Relaxed point defects in TbIrSe3 (Pnma)

Each is one defect in a periodic cell, named by the atoms that it adds and removes. Nearby atoms may have rearranged, and its site needn't be the most stable one. Unless it was free, the lattice is the bulk crystal's, which may come from another functional.

Tb in place of one Se atom (Ir16Se47Tb17, charge -2, atomic moments summing to 0.7 μB), relaxed in r2SCAN+rVV10:
80
Lattice="8.2947 -7.8076 0 8.2947 7.8076 0 0 0 12.812" pbc="T T T"
Se 5.349 0.972 0.046
Se 5.327 -2.916 0.076
Se 13.599 0.971 0.094
Se 5.33 4.855 0.076
Ir 9.802 -2.929 0.51
Ir 1.522 0.982 0.53
Ir 9.783 0.982 0.515
Ir 9.789 4.891 0.512
Se 8.468 -4.88 1.345
Se 8.427 -0.983 1.301
Se 8.426 2.939 1.301
Se 8.462 6.849 1.347
Tb 4.924 -0.996 2.192
Tb 13.236 -0.996 2.195
Tb 4.923 2.914 2.191
Tb 13.234 2.909 2.198
Se 10.956 4.861 2.748
Se 10.965 -2.916 2.751
Se 2.692 0.955 2.772
Se 10.938 0.975 2.757
Se 6.833 -2.931 3.588
Se 6.818 0.97 3.577
Se 15.1 0.971 3.585
Se 6.836 4.869 3.578
Tb 9.122 -4.844 4.17
Tb 9.108 -0.961 4.192
Tb 9.104 2.928 4.188
Tb 9.129 6.812 4.163
Se 4.303 -1.004 5.045
Se 12.583 -0.981 5.049
Se 4.311 2.962 5.046
Se 12.586 2.928 5.056
Ir 5.69 -2.933 5.814
Ir 5.659 0.975 5.812
Ir 13.915 0.977 5.814
Ir 5.699 4.884 5.807
Se 9.55 -2.89 6.323
Se 9.502 0.974 6.318
Se 9.552 4.84 6.32
Se 7.12 -0.982 6.441
Se 7.126 2.92 6.438
Se 7.166 -5.034 6.576
Se 15.45 -0.844 6.554
Ir 11.018 -4.779 6.851
Ir 2.729 -1.088 6.863
Ir 10.986 -0.95 6.941
Tb 1.1 0.968 6.885
Ir 10.986 2.895 6.946
Se 3.986 0.976 7.636
Se 4.231 -3.137 7.817
Se 12.533 -2.719 7.808
Se 12.357 0.968 7.751
Tb 7.376 -2.959 8.558
Tb 7.518 0.966 8.568
Tb 7.389 4.894 8.554
Tb 15.203 0.969 8.892
Se 9.78 -4.888 9.11
Se 1.465 -0.956 9.113
Se 9.78 -0.985 9.164
Se 9.782 2.941 9.169
Se 5.64 -0.946 10.009
Se 5.64 2.907 10.007
Se 5.541 -4.77 10.202
Se 13.827 -1.086 10.197
Tb 3.316 -2.887 10.564
Tb 11.599 -2.94 10.577
Tb 3.381 0.996 10.554
Tb 11.581 0.984 10.618
Se 8.136 -6.834 11.513
Se 8.14 -2.963 11.464
Se 8.163 0.967 11.451
Se 8.147 4.906 11.469
Ir 6.803 2.925 12.25
Ir 6.77 -4.893 12.349
Ir 6.8 -0.985 12.252
Ir 15.061 -0.973 12.345
Se 11.255 -4.884 12.713
Se 2.956 -0.962 12.705
Se 11.241 -0.973 12.727
Se 11.236 2.943 12.719

Ir in place of one Se atom (Ir17Se47Tb16, charge +1), loosely relaxed in r2SCAN+rVV10:
80
Lattice="8.2947 -7.8076 0 8.2947 7.8076 0 0 0 12.812" pbc="T T T"
Se 5.347 -2.932 0.06
Se 5.354 0.977 0.059
Se 13.641 0.969 0.078
Se 5.358 4.88 0.071
Ir 9.794 -2.934 0.535
Ir 9.783 0.979 0.533
Ir 9.795 4.888 0.526
Ir 1.514 0.976 0.552
Se 8.435 -4.876 1.343
Se 8.415 -0.978 1.307
Se 8.421 2.939 1.309
Se 8.435 6.833 1.328
Tb 4.925 -1.001 2.189
Tb 13.198 -0.99 2.203
Tb 4.925 2.921 2.186
Tb 13.203 2.914 2.201
Se 10.954 -2.925 2.781
Se 2.69 0.972 2.8
Se 10.921 0.981 2.783
Se 10.943 4.879 2.773
Se 6.796 -2.943 3.613
Se 6.783 0.97 3.613
Se 15.039 0.968 3.584
Se 6.781 4.881 3.615
Tb 9.09 -4.952 4.242
Tb 9.055 -0.971 4.17
Tb 9.054 2.949 4.182
Tb 9.074 6.878 4.219
Se 4.277 -1.004 5.096
Se 12.566 -0.971 5.087
Se 4.268 2.928 5.108
Se 12.564 2.932 5.074
Ir 13.908 0.981 5.85
Ir 5.661 -2.949 5.855
Ir 5.625 0.966 5.857
Ir 5.649 4.886 5.856
Se 9.51 -2.905 6.322
Se 9.492 0.975 6.323
Se 9.488 4.874 6.319
Ir 1.029 0.93 6.419
Se 7.183 -4.996 6.511
Se 7.097 -0.987 6.47
Se 15.461 -0.84 6.517
Se 7.084 2.917 6.462
Ir 10.894 -4.903 6.883
Ir 2.638 -0.971 6.906
Ir 10.944 2.927 6.936
Ir 10.958 -0.968 6.957
Se 4.052 -2.953 7.735
Se 12.343 -2.902 7.733
Se 3.954 0.981 7.681
Se 12.313 0.999 7.722
Tb 7.513 -2.953 8.607
Tb 7.545 0.954 8.61
Tb 7.503 4.873 8.599
Tb 7.525 -6.842 8.72
Se 9.798 -4.878 9.165
Se 1.5 -0.965 9.165
Se 9.798 -0.976 9.197
Se 9.793 2.937 9.182
Se 5.647 -0.973 10.005
Se 13.928 -0.982 10.044
Se 5.65 2.908 10.007
Se 5.641 -4.861 10.057
Tb 3.371 -2.912 10.594
Tb 11.684 -2.908 10.611
Tb 3.374 0.993 10.596
Tb 11.671 0.997 10.616
Se 8.184 -6.835 11.531
Se 8.169 -2.946 11.488
Se 8.173 0.976 11.476
Se 8.174 4.887 11.473
Ir 6.807 -4.889 12.296
Ir 6.802 -0.977 12.251
Ir 15.104 -0.977 12.288
Ir 6.805 2.931 12.26
Se 11.244 -4.88 12.727
Se 2.953 -0.972 12.725
Se 11.24 -0.973 12.734
Se 11.243 2.933 12.734

Ir in place of one Se atom (Ir17Se47Tb16, charge +3), relaxed in r2SCAN+rVV10:
80
Lattice="8.2947 -7.8076 0 8.2947 7.8076 0 0 0 12.812" pbc="T T T"
Se 5.349 -2.955 0.036
Se 5.34 0.972 0.013
Se 5.353 4.905 0.035
Se 13.654 0.979 0.079
Ir 9.757 0.976 0.549
Ir 9.769 -2.928 0.552
Ir 9.769 4.885 0.563
Ir 1.467 0.982 0.664
Se 8.377 -0.985 1.304
Se 8.375 2.938 1.302
Se 8.39 -4.853 1.354
Se 8.391 6.822 1.361
Tb 5.048 -1.017 2.134
Tb 5.06 2.946 2.123
Tb 13.191 -0.99 2.214
Tb 13.197 2.913 2.221
Se 10.931 -2.941 2.806
Se 2.9 0.977 2.77
Se 10.923 0.983 2.793
Se 10.931 4.895 2.807
Se 6.803 0.969 3.627
Se 15.088 0.97 3.649
Se 6.773 -2.948 3.666
Se 6.772 4.888 3.665
Tb 9 -4.865 4.238
Tb 9.069 -0.959 4.167
Tb 9.063 2.93 4.165
Tb 8.998 6.831 4.245
Se 4.353 -1.086 5.047
Se 4.357 3.018 5.031
Se 12.583 -0.944 5.107
Se 12.582 2.888 5.109
Ir 2.63 0.984 5.253
Ir 5.668 -3.003 5.937
Ir 5.611 0.967 5.85
Ir 13.956 0.971 5.91
Ir 5.661 4.944 5.937
Se 9.47 -2.867 6.347
Se 9.48 0.984 6.327
Se 9.47 4.821 6.351
Se 7.175 -4.96 6.537
Se 7.09 -0.973 6.482
Se 15.464 -0.914 6.538
Se 7.086 2.918 6.485
Ir 10.911 -4.792 6.876
Ir 2.602 -1.045 6.858
Ir 10.948 -0.945 6.957
Ir 10.948 2.902 6.963
Se 3.891 0.981 7.621
Se 4.005 -2.985 7.735
Se 12.291 -2.866 7.733
Se 12.321 0.977 7.756
Tb 7.505 -2.921 8.635
Tb 7.562 0.957 8.632
Tb 7.504 4.843 8.64
Tb 7.492 -6.843 8.688
Se 9.795 -4.878 9.104
Se 1.495 -0.973 9.095
Se 9.795 -0.971 9.203
Se 9.792 2.924 9.206
Se 5.643 -4.888 10.021
Se 5.597 -0.961 9.982
Se 13.94 -0.966 10.028
Se 5.599 2.914 9.98
Tb 3.324 -2.909 10.646
Tb 11.626 -2.914 10.644
Tb 3.324 0.994 10.622
Tb 11.655 0.991 10.64
Se 8.234 -6.834 11.545
Se 8.179 -2.937 11.483
Se 8.167 0.971 11.48
Se 8.186 4.889 11.484
Ir 6.781 -0.979 12.23
Ir 6.785 2.928 12.225
Ir 6.813 -4.874 12.265
Ir 15.11 -0.974 12.264
Se 11.22 -4.883 12.769
Se 2.928 -0.966 12.777
Se 11.226 -0.968 12.767
Se 11.226 2.925 12.772

Ir in place of one Se atom (Ir17Se47Tb16, charge +2, atomic moments summing to 0.9 μB), relaxed in r2SCAN+rVV10:
80
Lattice="8.2947 -7.8076 0 8.2947 7.8076 0 0 0 12.812" pbc="T T T"
Se 5.345 -2.952 0.043
Se 5.341 0.974 0.018
Se 5.348 4.898 0.037
Se 13.645 0.974 0.083
Ir 9.777 -2.927 0.549
Ir 9.761 0.978 0.545
Ir 1.48 0.98 0.634
Ir 9.775 4.886 0.555
Se 8.385 -0.984 1.305
Se 8.382 2.94 1.303
Se 8.404 -4.86 1.358
Se 8.401 6.824 1.361
Tb 5.035 -1.015 2.14
Tb 5.047 2.941 2.135
Tb 13.196 -0.991 2.215
Tb 13.196 2.911 2.217
Se 10.931 -2.939 2.801
Se 2.888 0.984 2.752
Se 10.918 0.98 2.792
Se 10.927 4.894 2.803
Se 6.803 0.971 3.626
Se 15.087 0.971 3.649
Se 6.768 -2.94 3.659
Se 6.773 4.883 3.658
Tb 9.007 -4.864 4.246
Tb 9.063 -0.961 4.173
Tb 9.062 2.93 4.174
Tb 9.001 6.828 4.256
Se 4.33 -1.094 5.048
Se 4.335 3.038 5.042
Se 12.589 -0.949 5.106
Se 12.587 2.893 5.107
Ir 2.582 0.975 5.225
Ir 5.601 0.97 5.848
Ir 5.673 -2.998 5.934
Ir 13.957 0.972 5.908
Ir 5.673 4.942 5.934
Se 9.48 0.98 6.328
Se 9.471 -2.865 6.351
Se 9.472 4.819 6.357
Se 7.18 -4.961 6.542
Se 7.083 -0.969 6.485
Se 15.476 -0.904 6.548
Se 7.083 2.914 6.486
Ir 10.924 -4.777 6.882
Ir 2.617 -1.068 6.876
Ir 10.949 -0.944 6.956
Ir 10.949 2.898 6.959
Se 3.878 0.979 7.606
Se 4.01 -2.99 7.744
Se 12.3 -2.861 7.738
Se 12.323 0.977 7.757
Tb 7.501 -2.928 8.634
Tb 7.558 0.96 8.625
Tb 7.505 4.845 8.637
Tb 7.517 -6.844 8.69
Se 9.79 -4.889 9.108
Se 1.491 -0.966 9.108
Se 9.794 -0.971 9.201
Se 9.795 2.921 9.204
Se 5.644 -4.889 10.031
Se 5.603 -0.963 9.985
Se 13.941 -0.964 10.034
Se 5.603 2.915 9.983
Tb 3.327 -2.905 10.64
Tb 11.627 -2.912 10.636
Tb 3.323 0.993 10.619
Tb 11.657 0.993 10.639
Se 8.217 -6.832 11.541
Se 8.177 -2.94 11.484
Se 8.165 0.97 11.477
Se 8.183 4.893 11.482
Ir 6.786 -0.981 12.236
Ir 6.787 2.929 12.229
Ir 6.813 -4.881 12.277
Ir 15.106 -0.974 12.273
Se 11.227 -4.879 12.757
Se 2.932 -0.965 12.765
Se 11.23 -0.967 12.763
Se 11.229 2.929 12.765
